Relaxed structures from a DFT study of the fcc Ir(111) / 3.5 B atoms per nm² / fcc Ir(111) junction

They can include metastable forms and reference structures, such as a clean host or a free molecule. Learned potentials proposed many of the starting structures, and made any amorphous part.

The stack (B2Ir89), relaxed in r2SCAN under constraints:
91
Lattice="8.1564 0 0 -4.0782 7.0637 0 0 0 34" pbc="T T F"
Ir 0 1.57 6.5
Ir 2.719 1.57 6.5
Ir 5.438 1.57 6.5
Ir -1.359 3.924 6.5
Ir 1.359 3.924 6.5
Ir 4.078 3.924 6.5
Ir -2.719 6.279 6.5
Ir 0 6.279 6.5
Ir 2.719 6.279 6.5
Ir 1.359 0.785 8.72
Ir 4.078 0.785 8.72
Ir 6.797 0.785 8.72
Ir 0 3.139 8.72
Ir 2.719 3.139 8.72
Ir 5.438 3.139 8.72
Ir -1.359 5.494 8.72
Ir 1.359 5.494 8.72
Ir 4.078 5.494 8.72
Ir 2.716 0 10.915
Ir 5.434 0 10.923
Ir 1.365 2.354 10.924
Ir 4.088 2.362 10.897
Ir 6.795 2.354 10.915
Ir -0.005 4.71 10.924
Ir 2.715 4.71 10.923
Ir 5.436 4.695 10.897
Ir 4.08 7.057 10.925
Ir -0.024 1.582 13.122
Ir 4.074 3.926 13.142
Ir -0.002 6.279 13.148
Ir 2.703 1.572 13.151
Ir 5.429 1.577 13.159
Ir -1.37 3.925 13.158
Ir 1.346 3.916 13.163
Ir -2.729 6.289 13.152
Ir 2.72 6.292 13.163
B 1.931 0.453 14.899
Ir 4.018 0.799 15.374
Ir 6.814 0.792 15.372
Ir 0.001 3.119 15.371
Ir 5.421 3.147 15.366
Ir 2.716 3.179 15.373
Ir -1.401 5.534 15.374
Ir 1.335 5.507 15.375
Ir 4.042 5.477 15.373
B 0.745 1.135 15.847
Ir 2.701 0.008 17.621
Ir 5.403 0.012 17.588
Ir 8.131 0.017 17.594
Ir 1.329 2.363 17.593
Ir 4.036 2.362 17.582
Ir 6.759 2.374 17.595
Ir -0.03 4.729 17.588
Ir 2.681 4.727 17.603
Ir 5.409 4.736 17.58
Ir -0.038 1.588 19.822
Ir 2.678 1.596 19.813
Ir 5.402 1.586 19.812
Ir -1.393 3.943 19.813
Ir 4.041 3.944 19.812
Ir 1.322 3.956 19.842
Ir -2.765 6.297 19.814
Ir -0.038 6.297 19.82
Ir 2.671 6.292 19.841
Ir 1.322 0.803 22.042
Ir 6.76 0.807 22.049
Ir -0.042 3.155 22.049
Ir 2.681 3.157 22.05
Ir 5.398 3.159 22.043
Ir -1.401 5.512 22.05
Ir 1.311 5.518 22.036
Ir 4.041 5.512 22.05
Ir 4.039 0.807 22.05
Ir 2.679 0.018 24.245
Ir 5.397 0.018 24.245
Ir 8.116 0.018 24.245
Ir 1.319 2.373 24.245
Ir 4.038 2.373 24.245
Ir 6.757 2.373 24.245
Ir -0.04 4.727 24.245
Ir 2.679 4.727 24.245
Ir 5.397 4.727 24.245
Ir -0.04 1.588 26.465
Ir 2.679 1.588 26.465
Ir 5.397 1.588 26.465
Ir -1.4 3.942 26.465
Ir 1.319 3.942 26.465
Ir 4.038 3.942 26.465
Ir -2.759 6.297 26.465
Ir -0.04 6.297 26.465
Ir 2.679 6.297 26.465

The stack (B2Ir89), relaxed in r2SCAN under constraints:
91
Lattice="8.1564 0 0 -4.0782 7.0637 0 0 0 34" pbc="T T F"
Ir 0 1.57 6.5
Ir 2.719 1.57 6.5
Ir 5.438 1.57 6.5
Ir -1.359 3.924 6.5
Ir 1.359 3.924 6.5
Ir 4.078 3.924 6.5
Ir -2.719 6.279 6.5
Ir 0 6.279 6.5
Ir 2.719 6.279 6.5
Ir 1.359 0.785 8.72
Ir 4.078 0.785 8.72
Ir 6.797 0.785 8.72
Ir 0 3.139 8.72
Ir 2.719 3.139 8.72
Ir 5.438 3.139 8.72
Ir -1.359 5.494 8.72
Ir 1.359 5.494 8.72
Ir 4.078 5.494 8.72
Ir -0.004 0.007 10.904
Ir 2.717 0.001 10.922
Ir 5.437 0.006 10.904
Ir 1.354 2.353 10.906
Ir 4.08 2.354 10.907
Ir 6.795 2.353 10.915
Ir -0.006 4.704 10.902
Ir 2.716 4.709 10.904
Ir 5.439 4.704 10.902
Ir 2.719 1.582 13.118
Ir -1.359 3.916 13.143
Ir 2.719 6.27 13.14
Ir 0.018 1.561 13.162
Ir 5.421 1.56 13.164
Ir 1.365 3.917 13.158
Ir 4.073 3.917 13.158
Ir -2.729 6.265 13.157
Ir 0.009 6.265 13.157
B -1.36 6.384 14.888
Ir 5.47 0.008 15.384
Ir 8.126 0.006 15.384
Ir 1.378 2.323 15.379
Ir 4.063 2.323 15.381
Ir -1.358 2.365 15.385
Ir -2.699 4.749 15.387
Ir -0.016 4.748 15.387
Ir 2.72 4.711 15.379
B 2.721 0.686 15.84
Ir 1.366 0.795 17.593
Ir 4.075 0.794 17.593
Ir 6.799 0.807 17.604
Ir -0.002 3.155 17.586
Ir 2.72 3.162 17.595
Ir 5.442 3.156 17.586
Ir -1.358 5.49 17.626
Ir 1.35 5.513 17.58
Ir 4.091 5.515 17.58
Ir -0.009 1.596 19.845
Ir 2.72 1.591 19.825
Ir 5.448 1.596 19.844
Ir -1.358 3.945 19.823
Ir 1.359 3.941 19.816
Ir 4.08 3.942 19.815
Ir -2.722 6.307 19.816
Ir 0.005 6.306 19.817
Ir 2.719 6.3 19.815
Ir 2.721 0.02 22.044
Ir -1.357 2.386 22.037
Ir 2.721 4.732 22.046
Ir 0.002 0.02 22.053
Ir 5.44 0.02 22.053
Ir 1.365 2.378 22.052
Ir 4.077 2.378 22.052
Ir -2.72 4.733 22.053
Ir 0.005 4.733 22.052
Ir 1.362 0.807 24.248
Ir 4.081 0.807 24.248
Ir 6.8 0.807 24.248
Ir 0.003 3.162 24.248
Ir 2.721 3.162 24.248
Ir 5.44 3.162 24.248
Ir -1.357 5.516 24.248
Ir 1.362 5.516 24.248
Ir 4.081 5.516 24.248
Ir 0.003 1.592 26.468
Ir 2.721 1.592 26.468
Ir 5.44 1.592 26.468
Ir -1.357 3.947 26.468
Ir 1.362 3.947 26.468
Ir 4.081 3.947 26.468
Ir -2.716 6.301 26.468
Ir 0.002 6.301 26.468
Ir 2.721 6.301 26.468

The stack (B2Ir89), relaxed in r2SCAN under constraints:
91
Lattice="8.1564 0 0 -4.0782 7.0637 0 0 0 34" pbc="T T F"
Ir 0 1.57 6.5
Ir 2.719 1.57 6.5
Ir 5.438 1.57 6.5
Ir -1.359 3.924 6.5
Ir 1.359 3.924 6.5
Ir 4.078 3.924 6.5
Ir -2.719 6.279 6.5
Ir 0 6.279 6.5
Ir 2.719 6.279 6.5
Ir 1.359 0.785 8.72
Ir 4.078 0.785 8.72
Ir 6.797 0.785 8.72
Ir 0 3.139 8.72
Ir 2.719 3.139 8.72
Ir 5.438 3.139 8.72
Ir -1.359 5.494 8.72
Ir 1.359 5.494 8.72
Ir 4.078 5.494 8.72
Ir 2.72 0.001 10.916
Ir 5.435 0.002 10.916
Ir 1.361 2.355 10.916
Ir 4.077 2.354 10.923
Ir 6.794 2.357 10.917
Ir 0.002 4.71 10.923
Ir 2.719 4.706 10.916
Ir 5.438 4.706 10.917
Ir 4.069 7.059 10.932
Ir -0.001 1.559 13.124
Ir -1.361 3.923 13.145
Ir -2.729 6.283 13.124
Ir 2.716 6.277 13.147
Ir 2.716 1.568 13.153
Ir 5.44 1.569 13.154
Ir 1.355 3.917 13.152
Ir 4.079 3.927 13.154
Ir -0.009 6.279 13.152
Ir 1.381 5.506 15.343
Ir 1.358 0.784 15.364
Ir 4.084 0.777 15.389
Ir 6.803 0.784 15.383
Ir 0.009 3.15 15.375
Ir 2.715 3.148 15.389
Ir 5.436 3.139 15.375
Ir -1.346 5.496 15.375
Ir 4.081 5.5 15.383
B -0.575 4.377 17.127
Ir 0.011 0.006 17.584
Ir 2.716 0.034 17.585
Ir 1.388 2.335 17.585
Ir -1.323 2.396 17.589
Ir 4.095 2.364 17.59
Ir -2.665 4.72 17.589
Ir 2.695 4.716 17.581
Ir 1.353 7.039 17.581
B 0.606 5.059 18.083
Ir 0.018 1.599 19.807
Ir 2.744 1.584 19.829
Ir 5.458 1.588 19.811
Ir 1.394 3.933 19.812
Ir 4.105 3.933 19.811
Ir -2.684 6.28 19.807
Ir 0.024 6.304 19.812
Ir 2.744 6.293 19.824
Ir -1.352 3.928 19.851
Ir 0.016 4.718 22.047
Ir 0.018 0.01 22.053
Ir 2.728 0.007 22.065
Ir 5.46 0.009 22.066
Ir -1.34 2.361 22.062
Ir 1.37 2.359 22.065
Ir 4.094 2.363 22.065
Ir -2.703 4.722 22.062
Ir 2.738 4.724 22.066
Ir 1.378 0.795 24.248
Ir 4.097 0.795 24.248
Ir 6.816 0.795 24.248
Ir 0.019 3.15 24.248
Ir 2.738 3.15 24.248
Ir 5.456 3.15 24.248
Ir -1.341 5.505 24.248
Ir 1.378 5.505 24.248
Ir 4.097 5.505 24.248
Ir 0.019 1.58 26.468
Ir 2.738 1.58 26.468
Ir 5.456 1.58 26.468
Ir -1.341 3.935 26.468
Ir 1.378 3.935 26.468
Ir 4.097 3.935 26.468
Ir -2.7 6.289 26.468
Ir 0.019 6.289 26.468
Ir 2.738 6.289 26.468

The stack (B2Ir89), relaxed in r2SCAN under constraints:
91
Lattice="8.1564 0 0 -4.0782 7.0637 0 0 0 34" pbc="T T F"
Ir 0 1.57 6.5
Ir 2.719 1.57 6.5
Ir 5.438 1.57 6.5
Ir -1.359 3.924 6.5
Ir 1.359 3.924 6.5
Ir 4.078 3.924 6.5
Ir -2.719 6.279 6.5
Ir 0 6.279 6.5
Ir 2.719 6.279 6.5
Ir 1.359 0.785 8.72
Ir 4.078 0.785 8.72
Ir 6.797 0.785 8.72
Ir 0 3.139 8.72
Ir 2.719 3.139 8.72
Ir 5.438 3.139 8.72
Ir -1.359 5.494 8.72
Ir 1.359 5.494 8.72
Ir 4.078 5.494 8.72
Ir -0.001 0 10.923
Ir 2.718 0.001 10.923
Ir 1.358 2.355 10.917
Ir 4.079 2.352 10.923
Ir 6.794 2.352 10.923
Ir -0.003 4.708 10.925
Ir 2.719 4.708 10.926
Ir 5.436 4.709 10.92
Ir 1.358 7.063 10.923
Ir -0.001 1.576 13.135
Ir 2.714 1.577 13.134
Ir -1.357 3.923 13.137
Ir 1.357 3.921 13.147
Ir 4.071 3.923 13.136
Ir -2.721 6.28 13.132
Ir 0.001 6.273 13.133
Ir 2.712 6.273 13.132
Ir 5.435 1.57 13.154
Ir 5.436 3.153 15.344
Ir 1.357 0.778 15.364
Ir 4.068 0.774 15.385
Ir 6.802 0.772 15.384
Ir -0.019 3.129 15.39
Ir 2.733 3.131 15.39
Ir -1.363 5.487 15.383
Ir 1.358 5.486 15.372
Ir 4.078 5.487 15.381
B 5.435 0.896 17.116
Ir 0.023 1.574 17.595
Ir 2.686 1.573 17.595
Ir -1.381 3.893 17.589
Ir 1.356 3.931 17.596
Ir 4.094 3.891 17.589
Ir -2.722 6.278 17.588
Ir 0.016 6.319 17.6
Ir 2.696 6.317 17.601
B 5.438 2.255 18.074
Ir 2.733 0.018 19.804
Ir 8.137 0.017 19.804
Ir -1.353 2.375 19.81
Ir 1.357 2.37 19.828
Ir 4.069 2.375 19.809
Ir -2.722 4.726 19.826
Ir 0.002 4.724 19.807
Ir 2.713 4.723 19.807
Ir 1.357 7.055 19.854
Ir 5.436 1.575 22.045
Ir 0 1.57 22.065
Ir 2.715 1.57 22.064
Ir -1.365 3.936 22.066
Ir 1.358 3.931 22.066
Ir 4.08 3.936 22.067
Ir -2.72 6.287 22.052
Ir -0.005 6.286 22.063
Ir 2.721 6.287 22.064
Ir 1.357 0.792 24.249
Ir 4.076 0.792 24.249
Ir 6.794 0.792 24.249
Ir -0.003 3.147 24.249
Ir 2.716 3.147 24.249
Ir 5.435 3.147 24.249
Ir -1.362 5.501 24.249
Ir 1.357 5.501 24.249
Ir 4.076 5.501 24.249
Ir -0.003 0.007 26.468
Ir 2.716 0.007 26.468
Ir 5.435 0.007 26.468
Ir -1.362 2.362 26.468
Ir 1.357 2.362 26.468
Ir 4.076 2.362 26.468
Ir -2.721 4.716 26.468
Ir -0.003 4.716 26.468
Ir 2.716 4.716 26.468

The stack (B2Ir89), relaxed in r2SCAN under constraints:
91
Lattice="8.1564 0 0 -4.0782 7.0637 0 0 0 34" pbc="T T F"
Ir 0 1.57 6.5
Ir 2.719 1.57 6.5
Ir 5.438 1.57 6.5
Ir -1.359 3.924 6.5
Ir 1.359 3.924 6.5
Ir 4.078 3.924 6.5
Ir -2.719 6.279 6.5
Ir 0 6.279 6.5
Ir 2.719 6.279 6.5
Ir 1.359 0.785 8.72
Ir 4.078 0.785 8.72
Ir 6.797 0.785 8.72
Ir 0 3.139 8.72
Ir 2.719 3.139 8.72
Ir 5.438 3.139 8.72
Ir -1.359 5.494 8.72
Ir 1.359 5.494 8.72
Ir 4.078 5.494 8.72
Ir 5.437 0.005 10.923
Ir -1.36 2.361 10.914
Ir 1.359 2.353 10.927
Ir 4.076 2.36 10.916
Ir -0.003 4.712 10.928
Ir 2.719 4.713 10.928
Ir 5.437 4.692 10.891
Ir -1.364 7.058 10.927
Ir 4.08 7.057 10.928
Ir -0.012 1.584 13.133
Ir 2.728 1.585 13.132
Ir 5.436 1.6 13.143
Ir -1.361 3.936 13.148
Ir 1.357 3.917 13.145
Ir 4.077 3.934 13.148
Ir -2.719 6.314 13.139
Ir 0.001 6.302 13.146
Ir 2.717 6.303 13.146
B 1.359 0.067 15.095
Ir 4.116 0.8 15.372
Ir 6.759 0.798 15.372
Ir 0.019 3.118 15.369
Ir 2.698 3.118 15.371
Ir 5.437 3.155 15.373
Ir -1.353 5.539 15.377
Ir 1.359 5.496 15.37
Ir 4.07 5.54 15.378
B 1.36 1.507 15.88
Ir -0.002 1.602 17.605
Ir 2.721 1.603 17.607
Ir 5.438 1.614 17.616
Ir -1.366 3.958 17.595
Ir 1.359 3.965 17.61
Ir 4.084 3.959 17.595
Ir -2.719 6.31 17.615
Ir -0.011 6.317 17.594
Ir 2.728 6.318 17.594
Ir -0.006 0.048 19.812
Ir 2.725 0.047 19.812
Ir 5.437 0.044 19.818
Ir -1.372 2.407 19.849
Ir 1.359 2.396 19.824
Ir 4.09 2.407 19.848
Ir -0.001 4.749 19.813
Ir 2.72 4.749 19.812
Ir -2.719 4.752 19.822
Ir 1.361 0.825 22.046
Ir 5.439 3.192 22.04
Ir 1.361 5.537 22.047
Ir 4.078 0.824 22.054
Ir 6.8 0.824 22.054
Ir 0.007 3.182 22.054
Ir 2.715 3.182 22.053
Ir -1.355 5.539 22.053
Ir 4.077 5.54 22.053
Ir 0.001 1.613 24.25
Ir 2.72 1.613 24.25
Ir 5.439 1.613 24.25
Ir -1.358 3.967 24.25
Ir 1.361 3.967 24.25
Ir 4.079 3.967 24.25
Ir -2.718 6.322 24.25
Ir 0.001 6.322 24.25
Ir 2.72 6.322 24.25
Ir 0.001 0.043 26.469
Ir 2.72 0.043 26.469
Ir 5.439 0.043 26.469
Ir -1.358 2.397 26.469
Ir 1.361 2.397 26.469
Ir 4.079 2.397 26.469
Ir -2.718 4.752 26.469
Ir 0.001 4.752 26.469
Ir 2.72 4.752 26.469

The stack (B2Ir90), relaxed in r2SCAN under constraints:
92
Lattice="8.1564 0 0 -4.0782 7.0637 0 0 0 34" pbc="T T F"
Ir 0 1.57 6.5
Ir 2.719 1.57 6.5
Ir 5.438 1.57 6.5
Ir -1.359 3.924 6.5
Ir 1.359 3.924 6.5
Ir 4.078 3.924 6.5
Ir -2.719 6.279 6.5
Ir 0 6.279 6.5
Ir 2.719 6.279 6.5
Ir 1.359 0.785 8.72
Ir 4.078 0.785 8.72
Ir 6.797 0.785 8.72
Ir 0 3.139 8.72
Ir 2.719 3.139 8.72
Ir 5.438 3.139 8.72
Ir -1.359 5.494 8.72
Ir 1.359 5.494 8.72
Ir 4.078 5.494 8.72
Ir 0 0 10.912
Ir 2.715 0 10.893
Ir 5.44 0.007 10.922
Ir -1.362 2.36 10.921
Ir 1.358 2.351 10.893
Ir 4.094 2.364 10.904
Ir -2.716 4.704 10.921
Ir -0.01 4.703 10.92
Ir 2.726 4.708 10.922
Ir -0.093 1.521 13.123
Ir 2.778 1.604 13.067
Ir 1.36 4.005 13.112
Ir -2.808 6.223 13.123
Ir 0.07 6.24 13.112
Ir 5.443 1.588 13.206
Ir -1.376 3.915 13.206
Ir 4.097 3.92 13.206
Ir 2.71 6.274 13.226
B 1.331 2.37 14.351
B -1.36 7.032 14.351
Ir 6.761 0.751 15.491
Ir 5.417 3.128 15.471
Ir 1.348 5.488 15.495
Ir 4.031 5.48 15.491
Ir 1.27 0.734 15.631
Ir 4.142 0.817 15.574
Ir -0.101 3.163 15.584
Ir 2.778 3.179 15.574
Ir -1.39 5.395 15.584
Ir 1.334 2.339 17.799
Ir 4.05 2.339 17.777
Ir 6.765 2.329 17.766
Ir -0.017 4.7 17.768
Ir 2.686 4.699 17.766
Ir 5.399 4.695 17.766
Ir 1.334 7.041 17.766
Ir 4.033 7.038 17.789
Ir -1.386 7.051 17.799
Ir -0.034 1.553 19.993
Ir 2.696 1.557 19.998
Ir 5.412 1.554 19.987
Ir -1.39 3.907 19.987
Ir 1.329 3.912 19.992
Ir 4.051 3.911 19.987
Ir -2.751 6.259 19.993
Ir -0.027 6.26 19.992
Ir 2.689 6.262 19.994
Ir 1.332 0.77 22.216
Ir 4.049 0.769 22.224
Ir 6.768 0.769 22.224
Ir -0.029 3.124 22.217
Ir 2.69 3.123 22.224
Ir 5.408 3.123 22.217
Ir -1.388 5.478 22.217
Ir 1.331 5.478 22.225
Ir 4.05 5.478 22.224
Ir 1.329 2.338 24.42
Ir 4.048 2.338 24.42
Ir 6.767 2.338 24.42
Ir -0.03 4.693 24.42
Ir 2.689 4.693 24.42
Ir 5.408 4.693 24.42
Ir -1.389 7.047 24.42
Ir 1.329 7.047 24.42
Ir 4.048 7.047 24.42
Ir -0.03 1.553 26.64
Ir 2.689 1.553 26.64
Ir 5.408 1.553 26.64
Ir -1.389 3.908 26.64
Ir 1.329 3.908 26.64
Ir 4.048 3.908 26.64
Ir -2.749 6.263 26.64
Ir -0.03 6.263 26.64
Ir 2.689 6.263 26.64

The stack (B2Ir89), relaxed in r2SCAN under constraints:
91
Lattice="8.1564 0 0 -4.0782 7.0637 0 0 0 34" pbc="T T F"
Ir 0 1.57 6.5
Ir 2.719 1.57 6.5
Ir 5.438 1.57 6.5
Ir -1.359 3.924 6.5
Ir 1.359 3.924 6.5
Ir 4.078 3.924 6.5
Ir -2.719 6.279 6.5
Ir 0 6.279 6.5
Ir 2.719 6.279 6.5
Ir 1.359 0.785 8.72
Ir 4.078 0.785 8.72
Ir 6.797 0.785 8.72
Ir 0 3.139 8.72
Ir 2.719 3.139 8.72
Ir 5.438 3.139 8.72
Ir -1.359 5.494 8.72
Ir 1.359 5.494 8.72
Ir 4.078 5.494 8.72
Ir 2.7 0.009 10.889
Ir -1.357 2.353 10.923
Ir 1.364 2.353 10.915
Ir 4.08 2.351 10.924
Ir -2.717 4.705 10.924
Ir -0.004 4.713 10.923
Ir 2.718 4.709 10.919
Ir 1.353 7.062 10.922
Ir 4.08 7.059 10.915
Ir 1.367 3.907 13.131
Ir 0.016 6.269 13.126
Ir 2.737 6.28 13.13
Ir 0.024 1.556 13.155
Ir 2.729 1.565 13.157
Ir 5.457 1.562 13.158
Ir -1.344 3.909 13.158
Ir 4.077 3.923 13.156
Ir -2.716 6.27 13.157
B 0.73 5.835 15.05
Ir 4.132 0.744 15.382
Ir 1.386 0.767 15.374
Ir 6.833 0.801 15.377
Ir 0.007 3.108 15.378
Ir 2.71 3.142 15.371
Ir 5.447 3.131 15.375
Ir -1.312 5.467 15.382
Ir 4.053 5.498 15.371
B 2.009 5.095 15.701
Ir -1.35 2.345 17.6
Ir 1.374 2.335 17.594
Ir 4.104 2.331 17.596
Ir -2.691 4.692 17.596
Ir 0.015 4.684 17.621
Ir 2.736 4.694 17.626
Ir -1.323 7.04 17.596
Ir -4.06 7.054 17.593
Ir 1.386 7.057 17.621
Ir 0.031 1.548 19.821
Ir 2.752 1.548 19.819
Ir 5.468 1.546 19.828
Ir -1.325 3.905 19.827
Ir 1.402 3.899 19.823
Ir 2.759 6.249 19.822
Ir -2.687 6.256 19.819
Ir 0.036 6.254 19.828
Ir 4.13 3.891 19.859
Ir 5.487 3.106 22.04
Ir 1.395 0.76 22.051
Ir 4.112 0.759 22.057
Ir 6.836 0.757 22.058
Ir 0.039 3.113 22.057
Ir 2.753 3.114 22.057
Ir -1.324 5.471 22.058
Ir 1.395 5.469 22.052
Ir 4.115 5.47 22.058
Ir -1.325 2.329 24.253
Ir 1.394 2.329 24.253
Ir 4.113 2.329 24.253
Ir -2.684 4.683 24.253
Ir 0.035 4.683 24.253
Ir 2.754 4.683 24.253
Ir -4.043 7.038 24.253
Ir -1.325 7.038 24.253
Ir 1.394 7.038 24.253
Ir 0.035 1.544 26.473
Ir 2.754 1.544 26.473
Ir 5.472 1.544 26.473
Ir -1.325 3.898 26.473
Ir 1.394 3.898 26.473
Ir 4.113 3.898 26.473
Ir -2.684 6.253 26.473
Ir 0.035 6.253 26.473
Ir 2.754 6.253 26.473

The stack (B2Ir90), relaxed in r2SCAN under constraints:
92
Lattice="8.1564 0 0 -4.0782 7.0637 0 0 0 34" pbc="T T F"
Ir 0 1.57 6.5
Ir 2.719 1.57 6.5
Ir 5.438 1.57 6.5
Ir -1.359 3.924 6.5
Ir 1.359 3.924 6.5
Ir 4.078 3.924 6.5
Ir -2.719 6.279 6.5
Ir 0 6.279 6.5
Ir 2.719 6.279 6.5
Ir 1.359 0.785 8.72
Ir 4.078 0.785 8.72
Ir 6.797 0.785 8.72
Ir 0 3.139 8.72
Ir 2.719 3.139 8.72
Ir 5.438 3.139 8.72
Ir -1.359 5.494 8.72
Ir 1.359 5.494 8.72
Ir 4.078 5.494 8.72
Ir 2.713 0.001 10.92
Ir 5.442 0.002 10.919
Ir 8.155 -0.001 10.923
Ir 1.358 2.354 10.923
Ir 4.077 2.353 10.918
Ir 6.796 2.354 10.923
Ir -2.719 4.709 10.919
Ir -0.002 4.703 10.92
Ir 2.717 4.709 10.918
Ir 2.712 1.563 13.145
Ir 5.442 1.562 13.144
Ir -1.352 3.921 13.145
Ir 1.35 3.922 13.145
Ir 4.077 3.924 13.135
Ir -2.718 6.287 13.145
Ir -0.002 6.278 13.125
Ir 2.714 6.286 13.144
Ir -0.002 1.569 13.164
Ir 4.078 0.858 15.334
Ir 2.629 3.088 15.339
Ir 5.525 3.088 15.34
Ir -1.425 5.456 15.336
Ir 1.422 5.457 15.334
Ir 4.077 5.596 15.34
Ir 1.353 0.788 15.437
Ir 6.8 0.787 15.439
Ir -0.001 3.133 15.437
B 4.077 3.924 16.559
B 0 6.279 16.584
Ir -0.001 0.006 17.705
Ir -1.355 2.351 17.706
Ir 1.355 2.352 17.704
Ir 2.63 0.051 17.803
Ir 5.526 0.051 17.803
Ir 4.077 2.281 17.809
Ir -0.001 4.607 17.803
Ir -2.655 4.746 17.807
Ir 2.654 4.745 17.809
Ir 0 1.57 19.979
Ir 2.713 1.577 19.999
Ir 5.443 1.576 19.998
Ir -1.362 3.916 19.998
Ir 1.363 3.916 19.999
Ir 4.079 3.925 20.018
Ir -2.728 6.281 19.998
Ir 0 6.279 20.008
Ir 2.727 6.28 19.998
Ir 1.359 0.785 22.22
Ir 4.078 0.786 22.224
Ir 6.797 0.785 22.219
Ir -0.001 3.14 22.22
Ir 2.713 3.137 22.223
Ir 5.442 3.138 22.223
Ir -1.361 5.494 22.224
Ir 1.36 5.493 22.224
Ir 4.079 5.499 22.223
Ir 2.717 0 24.423
Ir 5.436 0 24.423
Ir 8.155 0 24.423
Ir 1.358 2.354 24.423
Ir 4.077 2.354 24.423
Ir 6.796 2.354 24.423
Ir -0.001 4.709 24.423
Ir 2.717 4.709 24.423
Ir 5.436 4.709 24.423
Ir -0.001 1.569 26.643
Ir 2.717 1.569 26.643
Ir 5.436 1.569 26.643
Ir -1.361 3.924 26.643
Ir 1.358 3.924 26.643
Ir 4.077 3.924 26.643
Ir -2.72 6.278 26.643
Ir -0.001 6.278 26.643
Ir 2.717 6.278 26.643

The stack (B2Ir89), relaxed in r2SCAN under constraints:
91
Lattice="8.1564 0 0 -4.0782 7.0637 0 0 0 34" pbc="T T F"
Ir 0 1.57 6.5
Ir 2.719 1.57 6.5
Ir 5.438 1.57 6.5
Ir -1.359 3.924 6.5
Ir 1.359 3.924 6.5
Ir 4.078 3.924 6.5
Ir -2.719 6.279 6.5
Ir 0 6.279 6.5
Ir 2.719 6.279 6.5
Ir 1.359 0.785 8.72
Ir 4.078 0.785 8.72
Ir 6.797 0.785 8.72
Ir 0 3.139 8.72
Ir 2.719 3.139 8.72
Ir 5.438 3.139 8.72
Ir -1.359 5.494 8.72
Ir 1.359 5.494 8.72
Ir 4.078 5.494 8.72
Ir 0.001 0.001 10.916
Ir 5.437 0 10.916
Ir 1.358 2.349 10.915
Ir 4.08 2.349 10.915
Ir -1.359 2.355 10.921
Ir -2.717 4.709 10.915
Ir -0.002 4.709 10.914
Ir 2.719 4.695 10.937
Ir -1.359 7.062 10.921
Ir 2.718 1.575 13.15
Ir 1.357 3.928 13.144
Ir 4.078 3.93 13.143
Ir 2.717 6.263 13.117
Ir -0.006 1.561 13.155
Ir 5.44 1.561 13.156
Ir -1.361 3.924 13.15
Ir -2.721 6.282 13.155
Ir 0 6.282 13.156
Ir 1.357 0.805 15.368
Ir 4.077 0.806 15.368
Ir 6.796 0.828 15.37
Ir 0.011 3.154 15.351
Ir 2.718 3.167 15.364
Ir 5.424 3.154 15.352
Ir -1.362 5.482 15.368
Ir 1.358 5.505 15.372
Ir 4.075 5.505 15.373
B 6.792 1.623 17.348
Ir 0.007 0.038 17.587
Ir 5.425 0.035 17.586
Ir 1.396 2.363 17.577
Ir 4.042 2.363 17.578
Ir -2.697 4.679 17.578
Ir -0.026 4.676 17.576
Ir 2.717 4.717 17.585
Ir -1.361 7.058 17.579
B -1.361 3.069 18.128
Ir 1.343 0.823 19.823
Ir 4.091 0.823 19.822
Ir 6.796 0.8 19.84
Ir 0.022 3.187 19.832
Ir 2.717 3.173 19.849
Ir 5.414 3.187 19.832
Ir -1.361 5.528 19.846
Ir 1.362 5.526 19.825
Ir 4.073 5.526 19.825
Ir 0 0.03 22.061
Ir 2.718 0.025 22.055
Ir 5.436 0.029 22.06
Ir -1.36 2.382 22.058
Ir 1.358 2.371 22.07
Ir 4.077 2.372 22.069
Ir -2.717 4.739 22.07
Ir -0.004 4.739 22.069
Ir 2.718 4.737 22.069
Ir -0.002 1.596 24.255
Ir 2.716 1.596 24.255
Ir 5.435 1.596 24.255
Ir -1.362 3.951 24.255
Ir 1.357 3.951 24.255
Ir 4.076 3.951 24.255
Ir -2.721 6.305 24.255
Ir -0.002 6.305 24.255
Ir 2.716 6.305 24.255
Ir 1.357 0.811 26.475
Ir 4.076 0.811 26.475
Ir 6.795 0.811 26.475
Ir -0.002 3.166 26.475
Ir 2.716 3.166 26.475
Ir 5.435 3.166 26.475
Ir -1.362 5.52 26.475
Ir 1.357 5.52 26.475
Ir 4.076 5.52 26.475
